Relaxed structures from a DFT study of Co on W's site at the 1/2⟨111⟩ 71° mixed dislocation in W (Im-3m)

They can include metastable forms and reference structures, such as a clean host or a free molecule. Learned potentials proposed many of the starting structures, and made any amorphous part.

The defect in the dipole's cell (CoW608, net moment 1.8 μB), relaxed in PBEsol with the first 414 atoms held:
609
Lattice="37.532 0 -0.4553 1.2473 31.2353 0.4388 0 0 8.1959" pbc="T T T"
W 36.922 8.81 -0.157
W 25.342 1.913 -0.13
W 33.29 2.059 -0.055
W 29.279 4.149 -0.1
W 21.42 4.219 -0.142
W 37.208 4.397 -0.07
W 25.363 6.362 -0.116
W 33.159 6.452 -0.11
W 17.566 6.561 -0.118
W 29.231 8.595 -0.12
W 21.526 8.669 -0.101
W 17.797 11.057 -0.054
W 37.399 0.061 0.01
W 13.908 8.953 -0.039
W 6.756 9.249 0.12
W 10.371 11.446 0.058
W 6.653 13.708 0.131
W 2.994 11.273 0.212
W 22.564 31.059 0.244
W 3.523 6.744 0.343
W 30.574 30.956 0.372
W 3.838 2.419 0.469
W 34.691 28.949 0.456
W 7.911 0.322 0.568
W 7.907 4.784 0.565
W 15.943 0.062 0.672
W 20.04 2.066 0.737
W 11.978 2.424 0.666
W 35.546 11.012 0.735
W 27.98 1.911 0.811
W 24.043 4.155 0.781
W 31.907 4.207 0.823
W 16.131 4.413 0.751
W 27.957 6.356 0.797
W 20.171 6.474 0.792
W 35.771 6.537 0.798
W 12.288 6.76 0.789
W 24.091 8.611 0.802
W 31.803 8.641 0.783
W 16.423 8.842 0.838
W 20.313 10.959 0.836
W 35.968 2.169 0.872
W 12.826 11.303 0.92
W 16.62 13.393 0.892
W 16.709 17.959 0.935
W 9.076 9.259 1.008
W 9.16 13.718 0.997
W 12.926 15.843 0.955
W 9.161 18.182 1.005
W 5.337 20.39 1.029
W 12.977 20.359 0.983
W 1.452 22.523 1.033
W 16.852 22.491 0.982
W 9.16 22.655 1.008
W 13.052 24.835 1.013
W 5.264 24.85 1.003
W 1.271 26.945 0.972
W 17.036 26.93 1.043
W 9.16 27.111 1.008
W 5.193 29.272 0.968
W 13.122 29.267 1.047
W 5.451 11.428 1.072
W 1.678 13.475 1.123
W 5.385 15.907 1.051
W 1.591 18.018 1.079
W 21.138 28.942 1.104
W 1.912 8.925 1.174
W 25.244 30.956 1.188
W 2.36 4.516 1.311
W 6.277 6.861 1.318
W 33.258 31.059 1.315
W 2.561 0.18 1.399
W 6.558 2.53 1.437
W 37.383 29.07 1.386
W 10.575 0.283 1.526
W 14.682 2.297 1.61
W 10.719 4.663 1.593
W 22.698 1.971 1.667
W 30.627 1.967 1.747
W 26.66 4.128 1.707
W 18.784 4.309 1.671
W 34.549 4.293 1.742
W 22.768 6.404 1.702
W 30.556 6.389 1.712
W 14.949 6.658 1.708
W 26.66 8.584 1.707
W 18.968 8.748 1.732
W 34.368 8.715 1.682
W 11.452 9.096 1.848
W 15.3 11.17 1.795
W 15.421 15.735 1.838
W 7.911 11.514 1.931
W 11.654 13.638 1.864
W 7.902 15.95 1.929
W 11.69 18.141 1.892
W 15.507 20.279 1.878
W 7.886 20.421 1.924
W 4.017 22.598 1.932
W 11.729 22.629 1.912
W 15.649 24.765 1.923
W 7.863 24.883 1.917
W 3.912 27.032 1.891
W 11.777 27.084 1.933
W 7.839 29.327 1.903
W 4.376 9.074 2.019
W 4.16 13.613 1.998
W 4.102 18.114 1.963
W 15.78 29.173 1.978
W 19.877 31.177 2.043
W 0.517 11.131 2.072
W 27.909 30.916 2.146
W 0.861 6.637 2.158
W 35.952 31.177 2.249
W 5.245 0.282 2.342
W 1.129 2.289 2.257
W 5.096 4.655 2.27
W 36.144 26.841 2.329
W 9.261 2.533 2.429
W 13.256 0.18 2.469
W 17.369 2.176 2.541
W 9.531 6.867 2.54
W 25.342 1.913 2.602
W 29.279 4.149 2.632
W 21.42 4.219 2.59
W 13.451 4.529 2.555
W 25.363 6.362 2.616
W 33.159 6.452 2.622
W 17.566 6.561 2.614
W 29.231 8.595 2.612
W 21.526 8.669 2.631
W 36.922 8.81 2.575
W 37.399 0.061 2.742
W 33.29 2.059 2.677
W 37.208 4.397 2.662
W 13.908 8.953 2.693
W 17.797 11.057 2.678
W 14.137 13.515 2.74
W 10.371 11.446 2.79
W 10.42 15.925 2.807
W 14.206 18.062 2.78
W 6.628 18.173 2.849
W 10.435 20.409 2.82
W 6.588 22.644 2.835
W 14.294 22.57 2.815
W 2.66 24.786 2.824
W 10.456 24.877 2.831
W 6.541 27.09 2.815
W 2.529 29.18 2.769
W 10.478 29.326 2.844
W 6.756 9.249 2.852
W 2.994 11.273 2.944
W 6.653 13.708 2.863
W 2.88 15.809 2.904
W 2.798 20.323 2.869
W 14.401 27.02 2.856
W 18.451 29.062 2.905
W 22.564 31.059 2.976
W 3.523 6.744 3.075
W 30.574 30.956 3.104
W 3.838 2.419 3.201
W 34.69 28.949 3.188
W 7.911 0.322 3.3
W 7.907 4.784 3.297
W 15.943 0.062 3.404
W 11.978 2.424 3.398
W 27.98 1.911 3.543
W 20.04 2.066 3.469
W 24.043 4.155 3.513
W 16.131 4.413 3.483
W 27.957 6.356 3.529
W 20.171 6.474 3.524
W 35.771 6.537 3.53
W 12.288 6.76 3.521
W 24.091 8.611 3.534
W 31.803 8.641 3.515
W 35.546 11.012 3.467
W 35.968 2.169 3.604
W 31.907 4.207 3.555
W 16.423 8.842 3.57
W 20.313 10.959 3.568
W 16.62 13.393 3.624
W 9.076 9.259 3.741
W 12.826 11.303 3.652
W 9.16 13.718 3.729
W 12.926 15.843 3.687
W 16.709 17.959 3.667
W 9.161 18.182 3.737
W 12.977 20.359 3.715
W 16.852 22.491 3.714
W 9.16 22.655 3.74
W 13.052 24.835 3.745
W 5.264 24.85 3.735
W 1.271 26.945 3.704
W 9.16 27.111 3.74
W 5.193 29.272 3.7
W 5.451 11.428 3.804
W 5.385 15.907 3.783
W 1.591 18.018 3.811
W 5.337 20.39 3.761
W 1.452 22.523 3.765
W 17.036 26.93 3.775
W 21.138 28.942 3.835
W 13.122 29.267 3.779
W 1.912 8.925 3.906
W 1.678 13.475 3.855
W 25.244 30.956 3.92
W 2.36 4.516 4.043
W 6.277 6.861 4.05
W 33.258 31.059 4.047
W 2.561 0.18 4.131
W 37.383 29.07 4.118
W 6.558 2.53 4.169
W 10.576 0.283 4.258
W 14.682 2.297 4.342
W 10.719 4.663 4.325
W 22.698 1.971 4.399
W 26.66 4.128 4.439
W 18.784 4.309 4.403
W 22.768 6.404 4.434
W 30.556 6.389 4.444
W 14.949 6.658 4.44
W 26.66 8.584 4.439
W 34.368 8.715 4.414
W 30.627 1.967 4.479
W 34.549 4.293 4.474
W 18.968 8.748 4.464
W 15.3 11.17 4.526
W 11.452 9.096 4.58
W 11.655 13.638 4.596
W 15.421 15.735 4.57
W 11.69 18.141 4.624
W 15.507 20.279 4.61
W 11.729 22.629 4.644
W 7.863 24.883 4.649
W 3.912 27.032 4.623
W 7.839 29.327 4.635
W 7.911 11.514 4.663
W 4.16 13.613 4.73
W 7.902 15.95 4.661
W 4.102 18.114 4.695
W 7.886 20.421 4.656
W 4.017 22.598 4.664
W 15.649 24.765 4.655
W 11.777 27.084 4.665
W 15.78 29.173 4.71
W 4.376 9.074 4.751
W 0.517 11.131 4.804
W 19.877 31.177 4.775
W 0.861 6.637 4.89
W 27.908 30.916 4.878
W 1.129 2.289 4.989
W 5.096 4.655 5.002
W 35.952 31.177 4.981
W 5.245 0.282 5.074
W 36.144 26.841 5.061
W 13.256 0.18 5.201
W 9.261 2.533 5.161
W 25.342 1.913 5.334
W 17.369 2.176 5.273
W 21.42 4.219 5.322
W 13.451 4.529 5.287
W 25.363 6.362 5.348
W 17.566 6.561 5.346
W 9.53 6.866 5.272
W 29.231 8.595 5.344
W 36.922 8.81 5.307
W 33.29 2.059 5.409
W 29.279 4.149 5.364
W 37.207 4.397 5.394
W 33.159 6.452 5.354
W 21.526 8.669 5.363
W 13.908 8.953 5.425
W 17.797 11.057 5.41
W 37.399 0.061 5.474
W 10.371 11.446 5.522
W 14.137 13.515 5.472
W 10.42 15.925 5.539
W 14.206 18.062 5.511
W 14.294 22.57 5.547
W 6.541 27.09 5.547
W 2.529 29.18 5.501
W 6.756 9.249 5.584
W 6.653 13.708 5.595
W 2.88 15.809 5.636
W 6.628 18.173 5.581
W 2.798 20.323 5.601
W 10.435 20.409 5.552
W 6.588 22.644 5.567
W 2.66 24.786 5.556
W 10.456 24.877 5.563
W 14.401 27.02 5.588
W 18.451 29.062 5.637
W 10.478 29.326 5.576
W 2.994 11.273 5.676
W 22.564 31.059 5.708
W 3.523 6.744 5.807
W 30.574 30.956 5.836
W 3.838 2.419 5.933
W 34.69 28.949 5.92
W 7.911 0.322 6.032
W 7.907 4.784 6.029
W 15.943 0.062 6.136
W 11.978 2.424 6.13
W 20.04 2.066 6.201
W 24.043 4.155 6.245
W 16.131 4.413 6.215
W 31.803 8.641 6.246
W 35.546 11.012 6.199
W 27.98 1.911 6.275
W 35.968 2.169 6.336
W 31.907 4.207 6.287
W 27.957 6.356 6.261
W 20.171 6.474 6.256
W 35.771 6.537 6.262
W 12.288 6.76 6.253
W 24.091 8.611 6.266
W 16.423 8.842 6.302
W 20.313 10.959 6.3
W 12.826 11.303 6.384
W 16.62 13.393 6.356
W 12.926 15.843 6.419
W 16.709 17.959 6.399
W 12.977 20.359 6.447
W 16.852 22.491 6.446
W 1.271 26.945 6.436
W 5.193 29.272 6.432
W 9.076 9.26 6.472
W 5.451 11.428 6.536
W 9.16 13.718 6.46
W 5.385 15.907 6.515
W 1.591 18.018 6.543
W 9.161 18.182 6.469
W 5.337 20.39 6.493
W 1.452 22.523 6.497
W 9.16 22.655 6.472
W 13.052 24.835 6.477
W 5.264 24.85 6.467
W 17.036 26.93 6.507
W 9.16 27.111 6.472
W 13.122 29.267 6.511
W 1.912 8.925 6.638
W 1.678 13.475 6.587
W 21.138 28.942 6.567
W 25.244 30.956 6.652
W 2.36 4.516 6.775
W 6.277 6.861 6.782
W 33.258 31.059 6.779
W 2.561 0.18 6.863
W 6.558 2.53 6.901
W 37.383 29.07 6.85
W 10.575 0.283 6.99
W 22.698 1.971 7.132
W 14.682 2.297 7.074
W 18.784 4.309 7.135
W 10.719 4.663 7.057
W 34.368 8.715 7.146
W 30.627 1.967 7.211
W 26.66 4.128 7.171
W 34.549 4.293 7.206
W 22.768 6.404 7.166
W 30.556 6.389 7.176
W 14.949 6.658 7.172
W 26.66 8.584 7.171
W 18.968 8.748 7.196
W 11.452 9.096 7.312
W 15.3 11.17 7.259
W 11.654 13.638 7.328
W 15.421 15.735 7.302
W 15.507 20.279 7.342
W 7.911 11.514 7.395
W 7.902 15.95 7.393
W 4.102 18.114 7.427
W 11.69 18.141 7.356
W 7.886 20.421 7.388
W 4.017 22.598 7.396
W 11.729 22.629 7.376
W 15.649 24.765 7.387
W 7.863 24.883 7.381
W 3.912 27.032 7.355
W 11.777 27.084 7.397
W 15.78 29.173 7.442
W 7.839 29.327 7.367
W 4.376 9.074 7.483
W 0.517 11.131 7.536
W 4.16 13.613 7.462
W 19.877 31.177 7.507
W 0.861 6.637 7.622
W 27.909 30.916 7.61
W 1.129 2.289 7.721
W 5.096 4.655 7.734
W 35.952 31.177 7.713
W 5.245 0.282 7.806
W 36.144 26.841 7.793
W 13.256 0.18 7.933
W 9.261 2.532 7.893
W 17.369 2.176 8.005
W 13.451 4.529 8.019
W 9.531 6.866 8.004
W 14.137 13.515 8.204
W 14.206 18.062 8.244
W 2.529 29.18 8.234
W 10.42 15.925 8.271
W 6.628 18.173 8.313
W 2.798 20.323 8.333
W 10.435 20.409 8.284
W 6.588 22.644 8.299
W 14.294 22.57 8.279
W 2.66 24.786 8.288
W 10.456 24.877 8.295
W 14.401 27.02 8.32
W 6.541 27.09 8.279
W 10.478 29.326 8.308
W 2.88 15.809 8.368
W 18.451 29.062 8.369
W 33.021 10.918 -0.154
W 36.724 13.342 -0.213
W 25.386 10.832 -0.106
W 29.19 13.07 -0.134
W 21.615 13.18 -0.066
W 26.284 24.357 0.178
W 22.371 26.709 0.159
W 26.561 28.703 0.285
W 30.723 26.58 0.445
W 35.297 20.108 0.644
W 34.956 24.601 0.557
W 35.43 15.556 0.69
W 31.648 17.634 0.72
W 31.431 22.159 0.696
W 27.934 10.82 0.79
W 24.131 13.101 0.822
W 31.716 13.127 0.751
W 27.918 15.298 0.786
W 24.178 17.609 0.847
Co 27.91 19.67 0.785
W 20.402 15.506 0.875
W 20.528 20.07 0.918
W 24.384 22.138 0.865
W 20.874 24.58 1.005
W 25.103 26.573 1.121
W 29.26 28.705 1.278
W 29.546 24.363 1.392
W 33.458 26.721 1.404
W 37.802 20.227 1.524
W 33.9 22.313 1.541
W 37.58 24.7 1.461
W 34.228 13.223 1.635
W 37.919 15.685 1.57
W 34.135 17.766 1.592
W 30.341 19.809 1.635
W 22.844 10.882 1.73
W 30.482 10.851 1.685
W 26.66 13.061 1.709
W 30.432 15.336 1.664
W 26.667 17.533 1.712
W 26.754 21.954 1.687
W 19.112 13.281 1.779
W 22.898 15.4 1.757
W 19.204 17.847 1.821
W 23.004 19.936 1.793
W 19.401 22.396 1.875
W 23.533 24.475 1.923
W 19.69 26.825 1.963
W 23.844 28.813 2.048
W 27.913 26.445 2.148
W 31.98 28.819 2.245
W 36.427 22.428 2.417
W 32.294 24.49 2.373
W 36.725 13.342 2.519
W 32.936 15.434 2.542
W 36.624 17.899 2.473
W 32.81 19.967 2.502
W 25.385 10.831 2.626
W 33.021 10.918 2.578
W 29.191 13.07 2.597
W 25.402 15.316 2.639
W 29.154 17.555 2.567
W 25.478 19.789 2.634
W 29.063 21.963 2.589
W 21.615 13.179 2.666
W 17.912 15.62 2.722
W 21.691 17.726 2.704
W 18.026 20.183 2.768
W 21.919 22.285 2.751
W 18.255 24.677 2.831
W 26.285 24.362 2.9
W 22.372 26.709 2.892
W 26.561 28.703 3.017
W 30.72 26.578 3.176
W 34.955 24.601 3.289
W 35.429 15.556 3.422
W 31.653 17.629 3.449
W 35.293 20.108 3.375
W 31.436 22.167 3.431
W 27.934 10.821 3.522
W 31.716 13.127 3.483
W 27.919 15.294 3.517
W 27.913 19.727 3.5
W 24.133 13.103 3.554
W 20.403 15.506 3.607
W 24.173 17.605 3.58
W 24.379 22.14 3.591
W 20.526 20.07 3.651
W 20.874 24.579 3.737
W 25.106 26.57 3.854
W 29.26 28.706 4.009
W 29.531 24.366 4.125
W 33.457 26.721 4.135
W 37.58 24.7 4.193
W 37.919 15.686 4.302
W 34.137 17.766 4.324
W 37.802 20.226 4.256
W 33.902 22.311 4.274
W 30.482 10.851 4.417
W 26.659 13.06 4.442
W 34.227 13.223 4.368
W 30.429 15.342 4.392
W 26.666 17.528 4.446
W 30.358 19.809 4.374
W 26.748 21.971 4.432
W 22.844 10.882 4.462
W 19.113 13.281 4.511
W 22.897 15.398 4.489
W 23.008 19.936 4.522
W 19.205 17.847 4.553
W 19.402 22.396 4.607
W 23.536 24.476 4.654
W 19.691 26.825 4.694
W 23.844 28.812 4.78
W 27.912 26.448 4.881
W 31.98 28.817 4.978
W 36.426 22.427 5.149
W 32.293 24.492 5.106
W 36.623 17.898 5.204
W 32.812 19.965 5.239
W 33.021 10.918 5.31
W 29.191 13.069 5.329
W 36.724 13.342 5.251
W 32.936 15.432 5.275
W 29.161 17.538 5.319
W 29.061 21.981 5.333
W 25.386 10.832 5.357
W 21.616 13.18 5.398
W 25.406 15.325 5.374
W 21.69 17.727 5.437
W 25.46 19.793 5.389
W 17.912 15.62 5.454
W 18.027 20.182 5.5
W 21.919 22.284 5.483
W 26.3 24.36 5.641
W 18.256 24.677 5.563
W 22.372 26.708 5.623
W 26.561 28.704 5.749
W 30.719 26.578 5.907
W 34.956 24.601 6.021
W 35.298 20.108 6.107
W 31.715 13.129 6.215
W 35.429 15.556 6.154
W 31.653 17.631 6.182
W 31.435 22.161 6.166
W 27.934 10.821 6.254
W 24.132 13.101 6.286
W 27.917 15.294 6.25
W 20.403 15.506 6.339
W 24.174 17.604 6.313
W 27.905 19.726 6.264
W 24.377 22.146 6.326
W 20.53 20.07 6.383
W 20.875 24.58 6.469
W 25.105 26.571 6.585
W 29.26 28.705 6.742
W 29.546 24.368 6.866
W 37.58 24.7 6.925
W 33.457 26.721 6.867
W 37.919 15.685 7.034
W 37.803 20.227 6.988
W 33.901 22.312 7.006
W 30.482 10.85 7.149
W 34.228 13.222 7.099
W 30.434 15.333 7.128
W 34.136 17.765 7.057
W 30.341 19.806 7.128
W 22.844 10.882 7.194
W 26.66 13.061 7.173
W 19.112 13.28 7.242
W 22.898 15.4 7.222
W 26.673 17.546 7.197
W 26.747 21.953 7.175
W 19.204 17.848 7.285
W 23.011 19.937 7.259
W 19.401 22.396 7.339
W 23.535 24.475 7.387
W 19.69 26.826 7.426
W 23.843 28.814 7.512
W 27.911 26.445 7.615
W 31.979 28.818 7.71
W 32.296 24.49 7.838
W 36.624 17.898 7.937
W 36.427 22.428 7.881
W 32.935 15.434 8.008
W 32.817 19.965 7.967
W 25.403 15.318 8.103
W 29.16 17.541 8.052
W 25.478 19.791 8.128
W 29.056 21.964 8.076
W 17.912 15.62 8.186
W 21.69 17.726 8.169
W 18.027 20.183 8.232
W 21.921 22.285 8.216
W 18.256 24.677 8.295
